Relaxed surfaces of Ca3Ni2Ge3 (Cmcm)

Miller indices refer to the conventional cell with roughly a = 4.2 Å, b = 10.6 Å, c = 14.0 Å. A slab's termination, or an adsorbate's site, needn't be the most stable one. Unless it was free, the lattice is the bulk crystal's, which may come from another functional.

A (114) slab (24 Ca, 24 Ge and 16 Ni atoms), relaxed in PBEsol:
64
Lattice="5.6493 0 0 0.5949 20.9581 0 0 0 24.5466" pbc="T T F"
Ge 5.958 12.316 7.768
Ca 4.426 7.357 7.926
Ca 1.573 14.927 7.911
Ni 2.958 4.771 8.007
Ge 1.476 18.033 8.033
Ca 3.112 20.52 8.185
Ca 0.221 3.89 8.264
Ge 5.29 0.955 8.445
Ge 3.115 2.497 8.477
Ca 4.383 17.105 8.517
Ge 1.728 6.636 8.707
Ca 1.556 9.617 8.693
Ni 4.357 10.985 8.7
Ni 4.453 13.765 8.814
Ni 5.94 19.705 9.125
Ge 2.601 12.368 9.167
Ni 1.343 1.819 10.005
Ge 4.417 9.298 10.259
Ge 5.513 15.179 10.44
Ca 2.894 4.553 10.61
Ni 2.82 7.648 10.729
Ca 5.667 12.074 10.826
Ge 4.473 19.034 10.846
Ge 1.703 20.584 10.925
Ca 1.588 17.564 10.984
Ca 4.037 1.066 11.107
Ni 2.877 10.991 11.148
Ca 5.679 6.609 11.266
Ca 2.854 14.284 11.338
Ge 0.236 3.569 11.358
Ge 1.308 9.286 11.717
Ni 4.418 16.887 11.834
Ni 5.915 19.877 12.712
Ge 2.78 6.519 12.83
Ca 1.234 1.522 13.209
Ge 3.852 12.237 13.188
Ca 4.059 9.197 13.28
Ni 1.211 4.815 13.398
Ca 5.7 14.739 13.44
Ge 2.981 16.18 13.622
Ca 3.095 19.2 13.563
Ca 4.07 3.731 13.72
Ge 5.86 17.73 13.7
Ni 1.268 8.158 13.818
Ca 1.194 11.253 13.936
Ge 4.224 0.627 14.107
Ge 5.32 6.507 14.288
Ni 2.746 13.987 14.542
Ge 1.487 3.438 15.379
Ni 4.392 17.059 15.421
Ni 5.285 2.041 15.733
Ni 5.381 4.82 15.847
Ge 2.36 9.169 15.84
Ca 2.533 6.188 15.853
Ca 5.949 19.658 16.03
Ge 0.973 13.309 16.069
Ge 4.448 14.851 16.102
Ca 3.868 11.916 16.282
Ca 1.571 16.243 16.362
Ni 1.13 11.035 16.54
Ge 3.207 18.731 16.514
Ca 2.515 0.879 16.636
Ca 5.312 8.449 16.62
Ge 3.779 3.489 16.779

A (133) slab (30 Ca, 30 Ge and 20 Ni atoms), relaxed in PBEsol:
80
Lattice="8.1969 0 0 1.4859 16.1559 0 0 0 26.0075" pbc="T T F"
Ca 0.842 2.418 7.541
Ge 3.756 2.534 7.796
Ca 5.891 4.553 8.033
Ge 7.57 6.997 7.955
Ca 5.357 12.376 8.16
Ca 2.413 7.558 8.388
Ge 2.565 13.451 8.448
Ni 2.92 4.595 8.511
Ge 7.311 14.707 8.532
Ni 9.522 15.43 8.537
Ca 4.405 15.822 8.522
Ni 8.56 12.842 8.8
Ni 5.432 7.412 8.912
Ca 7.615 9.726 8.917
Ge 0.691 5.068 8.966
Ge 4.714 9.604 9.122
Ca 5.858 1.272 9.648
Ge 0.573 0.977 10.032
Ge 4.177 5.735 10.092
Ni 7.927 3.329 10.227
Ca 2.243 11.092 10.411
Ca 2.759 2.968 10.636
Ge 7.268 12.193 10.615
Ni 6.184 14.478 10.581
Ge 4.121 13.366 10.752
Ni 1.956 5.992 10.901
Ca 7.093 6.461 10.922
Ni 5.193 11.139 10.867
Ca 9.277 14.429 11.024
Ge 1.191 8.399 11.159
Ge 5.873 3.731 11.331
Ca 4.061 8.24 11.587
Ge 0.743 4.429 12.235
Ca 4.058 15.936 12.259
Ge 7.016 15.957 12.265
Ni 4.785 2.06 12.632
Ca 7.133 9.784 12.711
Ca 7.797 1.724 12.808
Ni 3.027 13.083 12.881
Ge 4.062 10.878 12.951
Ni 1.942 9.844 13.127
Ge 9.104 12.049 13.057
Ca 3.883 5.047 13.2
Ca 6.033 13.143 13.296
Ni 6.896 4.711 13.375
Ca 0.911 6.991 13.748
Ge 6.151 6.97 13.743
Ge 2.741 2.341 13.773
Ca 9.105 14.687 14.421
Ge 5.807 3.04 14.677
Ge 3.779 14.527 14.848
Ca 3.89 8.497 14.984
Ca 4.588 0.31 15.086
Ni 1.528 0.779 15.107
Ni 7.973 11.788 15.14
Ge 9.046 9.561 15.256
Ca 0.724 3.803 15.372
Ni 6.982 8.449 15.427
Ge 5.898 10.734 15.392
Ca 2.726 11.835 15.596
Ni 3.754 3.442 15.781
Ge 7.503 1.036 15.916
Ge 2.911 5.794 15.975
Ca 5.822 5.499 16.36
Ge 8.452 13.322 16.886
Ge 2.793 1.703 17.042
Ca 5.551 13.2 17.09
Ni 7.734 15.514 17.096
Ni 4.606 10.085 17.208
Ni 0.563 2.175 17.497
Ca 8.761 7.104 17.485
Ni 3.644 7.497 17.471
Ge 5.855 8.219 17.476
Ge 2.404 9.475 17.559
Ca 2.557 15.368 17.619
Ca 7.81 10.55 17.848
Ca 5.79 2.218 17.974
Ge 5.596 15.93 18.052
Ge 7.925 4.236 18.211
Ca 2.642 4.353 18.467

A (110) slab (18 Ca, 18 Ge and 12 Ni atoms), relaxed in PBEsol:
48
Lattice="5.6493 0 0 0 14.0011 0 0 0 26.097" pbc="T T F"
Ca 0.323 8.099 7.544
Ca 0.323 12.903 7.544
Ge 2.206 3.5 8.511
Ca 3.154 10.501 8.503
Ni 1.654 1.267 8.584
Ni 1.654 5.734 8.584
Ge 3.222 7.448 8.603
Ge 3.222 13.554 8.603
Ca 5.116 3.5 9.341
Ge 0.402 10.501 9.47
Ge 5.515 0.585 9.901
Ge 5.515 6.416 9.901
Ni 1.493 8.223 10.065
Ni 1.493 12.778 10.065
Ca 2.626 1.629 10.998
Ca 2.626 5.372 10.998
Ca 4.173 8.559 11.351
Ca 4.173 12.443 11.351
Ni 5.319 1.372 12.11
Ni 5.319 5.629 12.11
Ca 1.341 10.501 12.224
Ge 0.666 3.5 12.401
Ge 1.224 7.524 12.391
Ge 1.224 13.478 12.391
Ge 3.83 0.523 13.706
Ge 3.83 6.477 13.706
Ge 4.389 10.501 13.696
Ca 3.713 3.5 13.873
Ni 5.385 8.372 13.987
Ni 5.385 12.629 13.987
Ca 0.882 1.558 14.746
Ca 0.882 5.442 14.746
Ca 2.429 8.629 15.099
Ca 2.429 12.372 15.099
Ni 3.561 1.223 16.032
Ni 3.561 5.778 16.032
Ge 5.188 7.586 16.196
Ge 5.188 13.416 16.196
Ge 4.652 3.5 16.627
Ca 5.587 10.501 16.756
Ge 1.833 0.447 17.494
Ge 1.833 6.553 17.494
Ni 3.401 8.267 17.513
Ni 3.401 12.734 17.513
Ca 1.901 3.5 17.594
Ge 2.848 10.501 17.586
Ca 4.731 1.098 18.553
Ca 4.731 5.902 18.553

A (111) slab (18 Ca, 18 Ge and 12 Ni atoms), relaxed in PBEsol:
48
Lattice="5.6493 0 0 1.561 14.5338 0 0 0 26.5192" pbc="T T F"
Ca 5.896 11.815 7.672
Ca 3.062 9.129 7.978
Ge 5.978 5.058 8.356
Ca 2.851 3.622 8.719
Ge 3.156 12.045 8.837
Ge 5.974 9.082 9.031
Ni 1.319 6.97 9.137
Ni 1.626 13.745 9.255
Ge 0.765 1.419 9.624
Ni 5.433 3.496 9.978
Ni 1.425 10.998 10.106
Ca 4.108 6.567 10.214
Ge 5.464 12.748 10.374
Ca 3.727 1.061 10.885
Ge 1.227 5.286 10.925
Ca 4.11 10.295 11.245
Ge 3.847 3.93 11.705
Ca 1.282 8.167 11.714
Ca 2.595 13.487 11.675
Ge 6.82 11.059 12.516
Ca 0.947 2.728 12.579
Ni 5.33 13.036 12.693
Ni 5.365 5.592 12.785
Ge 4.274 7.783 12.931
Ge 4.869 0.475 13.588
Ni 3.778 2.667 13.734
Ni 5.374 9.756 13.827
Ca 2.547 5.531 13.94
Ge 3.884 11.733 14.003
Ca 2.211 0.092 14.805
Ge 5.296 4.329 14.814
Ca 2.46 9.305 14.844
Ca 6.593 12.497 15.274
Ge 2.266 2.972 15.595
Ca 5.415 7.198 15.634
Ge 5.239 10.044 16.145
Ca 5.034 1.691 16.305
Ni 3.629 11.795 16.413
Ni 3.709 4.762 16.541
Ge 2.728 6.839 16.895
Ni 3.428 9.047 17.265
Ni 2.174 1.288 17.382
Ge 4.73 13.711 17.488
Ge 1.899 10.747 17.682
Ca 0.643 4.637 17.801
Ge 3.164 3.2 18.163
Ca 1.993 13.663 18.541
Ca 4.808 10.977 18.847

A (131) slab (24 Ca, 24 Ge and 16 Ni atoms), relaxed in PBEsol:
64
Lattice="8.1969 0 0 3.2276 14.2566 0 0 0 24.8924" pbc="T T F"
Ge 6.117 6.133 7.844
Ca 5.987 9.006 7.937
Ca 9.147 6.793 8.065
Ge 3.141 9.012 8.085
Ca 7.78 14.04 8.17
Ni 4.82 13.76 8.341
Ge 10.851 13.037 8.531
Ni 3.972 6.896 8.616
Ca 7.732 1.75 8.749
Ca 4.478 3.821 8.749
Ca 8.944 10.737 8.823
Ge 6.036 11.816 8.815
Ge 2.433 1.692 8.928
Ni 1.51 3.973 9.047
Ni 3.809 11.06 9.104
Ge 7.472 4.633 9.397
Ge 2.723 5.614 10.229
Ni 9.631 13.524 10.449
Ge 7.956 8.451 10.467
Ca 5.666 6.553 10.831
Ca 2.643 8.469 10.863
Ca 4.566 13.587 10.921
Ni 8.706 6.111 10.978
Ge 7.571 12.527 10.988
Ni 6.459 3.438 11.167
Ge 10.705 11.422 11.155
Ca 4.32 1.264 11.478
Ca 1.32 3.189 11.538
Ca 5.663 10.264 11.464
Ge 7.259 1.179 11.621
Ni 8.667 10.452 11.807
Ge 4.419 4.169 12.113
Ge 7.518 5.023 12.779
Ni 6.497 12.997 13.086
Ge 4.677 8.013 13.272
Ca 2.419 6.004 13.354
Ca 7.616 7.928 13.415
Ca 9.5 13.185 13.428
Ni 5.477 5.754 13.726
Ge 4.459 12.027 13.737
Ni 3.23 3.081 13.915
Ge 7.593 10.922 13.905
Ca 1.097 0.723 14.029
Ca 2.401 9.862 13.971
Ca 6.271 2.639 14.061
Ge 3.98 0.741 14.426
Ni 5.532 9.925 14.444
Ge 1.016 3.578 14.664
Ge 4.465 4.559 15.495
Ni 2.23 5.219 15.846
Ni 3.158 12.389 15.788
Ge 9.504 7.5 15.964
Ca 7.459 5.371 16.143
Ca 4.204 7.442 16.144
Ge 9.128 11.633 16.078
Ca 6.22 12.711 16.069
Ni 7.964 2.296 16.277
Ge 4.313 10.412 16.361
Ni 10.344 9.688 16.552
Ca 7.384 9.408 16.723
Ge 0.598 0.18 16.808
Ca 2.789 2.399 16.827
Ca 5.949 0.186 16.956
Ge 5.819 3.059 17.048

A (113) slab (24 Ca, 24 Ge and 16 Ni atoms), relaxed in PBEsol:
64
Lattice="5.6493 0 0 -0.9661 18.2438 0 0 0 26.8594" pbc="T T F"
Ca 4.416 3.088 7.622
Ge 2.615 0.686 7.71
Ge 1.813 4.49 7.809
Ca 1.642 15.812 8.136
Ge 0.332 13.228 8.335
Ca 4.508 18.021 8.387
Ni 1.402 2.391 8.672
Ca 4.405 8.33 9.092
Ni 4.47 14.794 9.17
Ni 2.801 5.836 9.341
Ni 4.379 12.022 9.428
Ca 1.55 10.682 9.663
Ge 2.623 13.45 9.72
Ge 1.694 7.741 10.109
Ca -0.026 5.081 10.2
Ge 2.747 3.628 10.31
Ge 5.502 2.037 10.43
Ge -0.135 16.387 10.628
Ca 2.6 0.602 10.721
Ge 4.399 10.559 11.191
Ca 0.044 13.381 11.408
Ca 2.83 15.637 11.603
Ni 5.381 0.034 11.682
Ni 2.814 8.997 11.901
Ni 2.898 12.388 11.882
Ni 1.283 3.173 12.148
Ca 2.804 5.941 12.22
Ca -0.018 8.101 12.642
Ge 1.347 10.773 12.698
Ca 4.127 2.614 13.09
Ge 0.192 5.118 13.18
Ge 1.198 1.104 13.36
Ge 2.89 17.886 13.499
Ge 3.896 13.872 13.679
Ca -0.039 16.376 13.769
Ge 2.741 8.218 14.162
Ca 4.106 10.889 14.218
Ca 1.284 13.049 14.639
Ni 2.806 15.817 14.712
Ni 1.19 6.603 14.977
Ni 1.274 9.994 14.958
Ni 5.323 0.713 15.178
Ca 1.259 3.353 15.257
Ca 4.045 5.609 15.451
Ge -0.311 8.432 15.668
Ca 2.455 0.145 16.138
Ge 4.223 2.604 16.231
Ge 4.236 16.954 16.43
Ge 1.342 15.362 16.55
Ca 4.115 13.91 16.66
Ge 2.394 11.25 16.75
Ge 1.465 5.541 17.14
Ca 2.538 8.309 17.197
Ni -0.291 6.968 17.431
Ni 1.287 13.154 17.518
Ni 5.268 4.196 17.689
Ca -0.317 10.66 17.768
Ni 2.687 16.599 18.187
Ca 5.229 0.969 18.473
Ge 3.756 5.762 18.525
Ca 2.446 3.179 18.723
Ge 2.44 0.06 19.149
Ge 2.275 14.501 19.051
Ca -0.327 15.903 19.238

A (153) slab (36 Ca, 36 Ge and 24 Ni atoms), relaxed in PBEsol:
96
Lattice="11.7363 0 0 -0.4651 15.0907 0 0 0 25.8108" pbc="T T F"
Ca 0.47 2.821 7.596
Ca 5.912 12.398 7.938
Ca 2.54 7.737 8.221
Ge 8.061 14.421 8.322
Ge 3.29 2.624 8.379
Ni 10.263 14.943 8.697
Ni 2.721 4.833 8.767
Ge 7.478 6.689 8.77
Ge 4.729 9.758 8.783
Ca 5.615 4.429 8.876
Ge 0.547 5.399 8.968
Ni 8.966 12.512 9.096
Ge 11.246 12.869 9.126
Ca 8.496 2.045 9.213
Ni 5.31 7.488 9.22
Ca 1.575 15.05 9.212
Ca 7.563 9.549 9.305
Ca 2.218 11.486 9.449
Ca 10.235 7.27 9.751
Ni 10.696 4.044 9.939
Ge 11.323 1.687 10.065
Ge 4.291 13.635 10.073
Ni 6.558 14.354 10.143
Ge 8.48 4.819 10.245
Ge 3.769 6.083 10.422
Ge 0.927 9.04 10.521
Ni 5.151 11.406 10.527
Ni 1.505 6.703 10.706
Ge 7.362 12.135 10.725
Ca 4.862 1.42 10.835
Ca 1.938 3.483 10.983
Ca 9.43 14.308 11.237
Ca 10.296 10.843 11.277
Ca 3.718 8.856 11.366
Ni 7.036 3.422 11.517
Ca 6.522 6.617 11.666
Ge 0.612 13.008 11.675
Ge 7.588 1.032 11.795
Ge 11.553 5.412 11.803
Ni 2.755 13.97 11.789
Ge 4.893 4.151 12.18
Ni 1.354 10.732 12.241
Ni 9.335 5.949 12.339
Ge 8.875 8.352 12.278
Ge 3.527 11.673 12.278
Ca 9.893 2.883 12.439
Ca 0.995 0.701 12.74
Ca 5.667 13.678 12.851
Ca 6.534 10.202 12.96
Ca -0.065 8.088 13.071
Ca 2.773 5.907 13.372
Ge 3.792 0.437 13.532
Ni 3.331 2.841 13.471
Ge 8.674 12.207 13.533
Ge 7.774 4.638 13.63
Ni 10.847 13.148 13.57
Ge 1.113 3.377 14.007
Ge 5.078 7.757 14.015
Ni 9.446 9.91 14.021
Ca 6.144 2.172 14.145
Ge -0.146 10.872 14.135
Ni 5.631 5.367 14.294
Ca 8.483 15.024 14.445
Ca 1.906 13.037 14.534
Ca 2.772 9.572 14.574
Ca 10.728 5.307 14.828
Ca 7.805 7.37 14.975
Ni 11.162 2.086 15.105
Ge 4.839 11.745 15.086
Ni 7.05 12.474 15.283
Ge 11.274 14.839 15.289
Ge 8.897 2.707 15.389
Ge 4.187 3.97 15.565
Ge 1.343 7.102 15.746
Ni 5.643 9.526 15.667
Ge 7.91 10.245 15.737
Ni 1.97 4.745 15.872
Ca 2.432 1.519 16.059
Ca 9.983 12.394 16.362
Ca 4.638 14.331 16.506
Ni 7.356 1.301 16.591
Ca 4.17 6.745 16.598
Ca 10.627 8.83 16.599
Ge 0.955 11.01 16.685
Ni 3.235 11.368 16.714
Ge 0.383 3.39 16.843
Ca 7.052 4.36 16.935
Ge 5.189 2.1 17.041
Ni 9.945 3.956 17.044
Ge 7.472 14.122 17.028
Ni 1.938 8.937 17.114
Ge 9.376 6.165 17.432
Ge 4.14 9.459 17.489
Ca 10.127 1.052 17.59
Ca 6.29 11.482 17.873
Ca 0.461 5.968 18.215

A (151) slab (36 Ca, 36 Ge and 24 Ni atoms), relaxed in PBEsol:
96
Lattice="11.7363 0 0 3.7571 14.1263 0 0 0 26.1528" pbc="T T F"
Ca 3.007 7.485 7.705
Ge 5.092 9.657 7.957
Ca 14.422 11.557 8.025
Ge 4.803 13.666 8.216
Ca 1.036 2.531 8.266
Ni 3.208 0.244 8.381
Ge 7.928 6.692 8.523
Ca 7.907 9.59 8.453
Ca 6.156 0.378 8.751
Ni 5.745 7.565 8.792
Ni 3.228 4.69 8.881
Ge 12.799 5.425 8.902
Ge 3.942 2.417 8.99
Ni 5.714 11.683 9.025
Ca 6.126 4.475 9.186
Ge 7.951 12.423 9.202
Ca 10.723 7.448 9.296
Ge 13.103 9.359 9.466
Ni 11.211 0.24 9.734
Ge 12.793 13.479 9.698
Ca 10.772 11.277 9.873
Ca 9.088 2.313 10.033
Ge 4.182 6.401 10.217
Ni 11.231 4.442 10.274
Ge 8.983 5.258 10.412
Ni 1.908 7.118 10.366
Ca 4.05 9.328 10.629
Ge 4.032 12.267 10.689
Ca 2.41 0.274 10.884
Ni 13.56 11.425 10.874
Ge 11.813 2.193 11.031
Ca 6.95 7.309 11.343
Ca 2.422 4.083 11.364
Ni 11.267 14.092 11.41
Ge 9.314 9.167 11.474
Ge 9.074 13.211 11.607
Ge 12.024 6.148 11.819
Ca 6.928 11.076 11.789
Ca 5.33 2.083 11.872
Ni 7.532 4.194 11.976
Ni 9.801 6.862 12.185
Ca 12.165 9.061 12.229
Ge 5.358 5.025 12.425
Ca 14.14 14.086 12.515
Ge 11.976 12.021 12.561
Ge 8.104 1.922 12.761
Ni 9.792 11.155 12.778
Ca 10.365 3.903 13.001
Ca 3.232 6.983 13.152
Ge 5.492 8.963 13.392
Ni 7.561 13.856 13.375
Ca 3.214 10.925 13.637
Ge 5.377 12.99 13.592
Ge 8.238 5.86 13.728
Ca 1.432 1.824 13.924
Ni 3.795 4.023 13.968
Ni 6.065 6.691 14.176
Ge 1.573 4.737 14.333
Ca 8.267 8.803 14.28
Ca 10.425 13.935 14.363
Ge 8.279 11.801 14.546
Ge 4.282 1.718 14.679
Ni 6.087 10.92 14.743
Ca 6.647 3.576 14.81
Ca 11.174 6.802 14.789
Ge 13.519 8.692 15.121
Ca 11.186 10.611 15.269
Ni 3.794 13.586 15.279
Ca 9.547 1.557 15.524
Ge 13.322 12.745 15.464
Ge 4.614 5.627 15.74
Ni 11.689 3.768 15.787
Ge 9.414 4.484 15.935
Ni 2.366 6.443 15.879
Ca 4.509 8.572 16.12
Ca 6.582 13.734 16.28
Ni 14.121 10.646 16.419
Ge 4.561 11.533 16.455
Ge 0.493 1.526 16.687
Ca 2.874 3.437 16.856
Ca 7.47 6.41 16.966
Ge 9.402 12.589 16.951
Ni 11.639 13.328 17.128
Ge 9.654 8.468 17.163
Ge 12.534 5.46 17.251
Ni 10.369 6.195 17.272
Ni 7.852 3.32 17.361
Ca 7.441 10.507 17.402
Ge 5.668 4.193 17.63
Ca 5.689 1.295 17.7
Ni 10.389 10.641 17.772
Ca 12.56 8.355 17.887
Ge 12.55 11.346 17.936
Ca 14.667 13.455 18.127
Ge 8.505 1.228 18.196
Ca 10.59 3.4 18.447

A (132) slab (30 Ca, 30 Ge and 20 Ni atoms), relaxed in PBEsol with the first 32 atoms held:
80
Lattice="8.1969 0 0 -1.7417 14.997 0 0 0 27.5779" pbc="T T F"
Ge 4.398 1.791 11.686
Ni 1.548 11.304 11.671
Ge 2.569 9.114 12.144
Ge -0.571 10.289 12.07
Ca 4.564 11.372 12.062
Ca 5.63 8.031 12.151
Ge 7.538 2.615 12.527
Ni 0.449 8.099 12.542
Ca -0.612 13.074 13.087
Ni 3.29 0.34 13.219
Ca 2.403 3.414 13.258
Ge 2.318 12.989 13.309
Ge 4.648 5.45 13.413
Ca 6.306 0.028 13.464
Ni 5.419 3.102 13.503
Ca -0.618 5.365 13.635
Ge 1.17 0.828 14.195
Ni 6.518 10.341 14.18
Ge 4.398 9.326 14.578
Ca 1.337 10.409 14.57
Ca 2.403 7.068 14.66
Ge -0.659 8.151 14.652
Ge 4.311 1.652 15.036
Ni 5.419 7.136 15.051
Ca 4.358 12.111 15.596
Ni 6.518 14.374 15.728
Ca 7.372 2.451 15.766
Ge -0.909 12.026 15.817
Ge 1.421 4.488 15.922
Ni 2.191 2.139 16.011
Ca 1.337 14.062 15.973
Ca 4.351 4.402 16.143
Ge 6.062 4.542 7.821
Ca 5.82 14.932 8.094
Ca 0.884 5.173 8.185
Ca 4.409 2.12 8.299
Ge 2.283 0.088 8.351
Ca 5.979 7.359 8.467
Ge 3.126 7.308 8.612
Ni 1.429 2.248 8.716
Ni 3.924 5.132 8.713
Ge 7.392 2.766 9.102
Ca -0.271 12.347 9.443
Ni 4.872 12.031 9.531
Ca 0.772 8.925 9.665
Ge 2.726 11.192 9.656
Ge 6.068 10.017 9.763
Ni 3.836 9.141 9.96
Ge 2.684 3.628 10.101
Ca 2.63 14.075 10.442
Ni 6.454 1.264 10.665
Ca 5.623 4.415 10.839
Ge -0.29 6.389 10.843
Ge 5.569 13.929 10.781
Ni 0.461 3.96 10.886
Ca 1.302 0.973 11.048
Ca 2.59 6.303 11.262
Ni 3.291 9.4 16.687
Ge 4.334 14.831 16.668
Ca 7.377 6.091 17.031
Ge 1.204 8.42 17.084
Ca 6.254 9.51 17.103
Ge 4.351 7.22 17.185
Ni 2.246 6.193 17.532
Ge 1.213 0.66 17.584
Ni 7.207 1.287 18.137
Ni 3.025 13.375 18.074
Ge 3.787 11.165 18.244
Ca 0.886 11.129 18.35
Ca 4.258 1.405 18.357
Ge 6.323 3.513 18.626
Ca 6.064 13.303 18.577
Ca 1.047 3.401 18.682
Ge 0.875 13.985 18.938
Ni 0.03 7.928 18.99
Ge 5.99 7.54 19.422
Ni 7.198 5.54 19.614
Ca 3.113 8.593 19.572
Ge 1.253 6.14 19.676
Ca 4.238 5.236 19.753

A (115) slab (30 Ca, 30 Ge and 20 Ni atoms), relaxed in PBEsol with the first 31 atoms held:
80
Lattice="5.6493 0 0 2.1559 24.001 0 0 0 26.9629" pbc="T T F"
Ni 4.369 9.639 11.452
Ge 1.69 5.576 11.711
Ca 1.568 14.07 11.821
Ca 1.554 8.599 11.949
Ge 7.081 17.093 12.059
Ni 4.403 13.029 12.318
Ni 1.247 0.786 12.492
Ge 2.888 11.215 12.63
Ca 4.391 16.13 12.75
Ca 3.129 19.519 12.725
Ge 6.01 21.008 12.897
Ge 3.356 22.495 13.147
Ca 2.82 3.372 13.295
Ca 6.237 23.984 13.319
Ge 4.322 8.287 13.415
Ni 5.964 18.716 13.552
Ni 2.808 6.473 13.727
Ge 5.779 2.409 13.986
Ca 5.656 10.903 14.095
Ca 5.642 5.432 14.224
Ge 5.52 13.926 14.333
Ni 2.841 9.862 14.592
Ni 7.491 21.62 14.766
Ge 1.327 8.048 14.904
Ca 2.83 12.964 15.024
Ca 1.568 16.353 14.999
Ge 4.449 17.841 15.172
Ge 1.795 19.329 15.421
Ca 1.259 0.205 15.569
Ca 4.676 20.817 15.594
Ge 2.761 5.12 15.689
Ge 4.703 23.638 7.794
Ca 4.131 2.011 8.046
Ca 7.579 22.396 8.08
Ge 1.225 3.295 8.487
Ni 4.476 7.122 8.475
Ca 1.736 6.218 8.641
Ca 5.941 9.678 8.65
Ge 4.641 4.827 8.689
Ge 1.847 14.641 8.892
Ni 1.223 1.044 8.976
Ge 3.236 8.872 9.388
Ca 3.103 17.22 9.442
Ca 3.091 11.835 9.628
Ni 5.918 13.153 9.643
Ge 3.001 20.272 9.86
Ni 2.873 3.987 10.153
Ni 6.022 15.969 10.16
Ge 4.204 14.499 10.353
Ca 5.933 19.28 10.375
Ge 5.361 0.156 10.541
Ca 4.695 22.63 10.52
Ge 2.707 1.665 10.788
Ca 5.601 3.121 11.129
Ca 4.417 6.564 11.056
Ge 5.883 11.391 11.131
Ni 7.522 21.897 11.277
Ni 4.367 15.575 15.943
Ni 1.138 3.458 16.205
Ca 4.011 2.302 16.319
Ge 6.403 23.176 16.316
Ca 4.064 7.707 16.414
Ni 1.178 6.517 16.63
Ge 3.94 10.66 16.656
Ni 5.931 18.459 17.06
Ge 5.223 5.04 17.341
Ca 1.246 9.751 17.397
Ca 5.502 13.294 17.41
Ge 2.601 14.713 17.428
Ni 2.745 12.411 17.606
Ge 6.045 16.222 17.656
Ge 1.472 1.811 17.979
Ca 3.156 17.584 17.996
Ca 7.499 20.975 17.985
Ni 5.249 0.399 18.12
Ge 4.772 20.006 18.421
Ni 5.312 3.076 18.498
Ca 2.423 4.59 18.642
Ca 4.681 23.091 18.853
Ge 3.691 1.712 19.317
